Relaxed point defects in Sr5InAl5 (P-6m2)

Each is one defect in a periodic cell, named by the atoms that it adds and removes. Nearby atoms may have rearranged, and its site needn't be the most stable one. Unless it was free, the lattice is the bulk crystal's, which may come from another functional.

One interstitial H atom (Al15HIn3Sr15), relaxed in r2SCAN with the lattice free:
34
Lattice="-8.7583 -5.0679 0 8.7583 -5.0679 0 0 0 10.8587" pbc="T T T"
Sr -2.899 -8.429 2.099
Sr 2.921 -8.418 2.121
Sr -0.016 -3.362 2.099
Al 0.018 -10.123 3.335
Al -2.934 -5.055 3.335
Al 2.921 -5.053 3.341
Sr -5.837 -6.757 3.588
Sr 0.003 -6.736 3.558
Sr 5.84 -6.736 3.558
Al -1.495 -9.246 5.419
Al 1.521 -9.245 5.419
Al -2.914 -6.806 5.419
Al 2.921 -6.798 5.419
Al -4.437 -4.177 5.419
Al -1.421 -4.178 5.419
Al 1.403 -4.18 5.419
Al 4.439 -4.18 5.419
Al -0.001 -1.738 5.419
Sr -5.837 -6.757 7.25
Sr 0.003 -6.736 7.28
Sr 5.84 -6.736 7.28
Al 0.018 -10.123 7.503
Al -2.934 -5.055 7.503
Al 2.921 -5.053 7.497
Sr -2.899 -8.429 8.739
Sr 2.921 -8.418 8.717
Sr -0.016 -3.362 8.739
In -0.024 -6.728 10.848
In 5.867 -6.728 10.848
Sr 2.921 -5.068 10.848
Sr -8.669 -5.049 10.848
Sr -3.004 -5.049 10.848
H -5.837 -4.905 10.848
In 2.921 -1.857 10.848
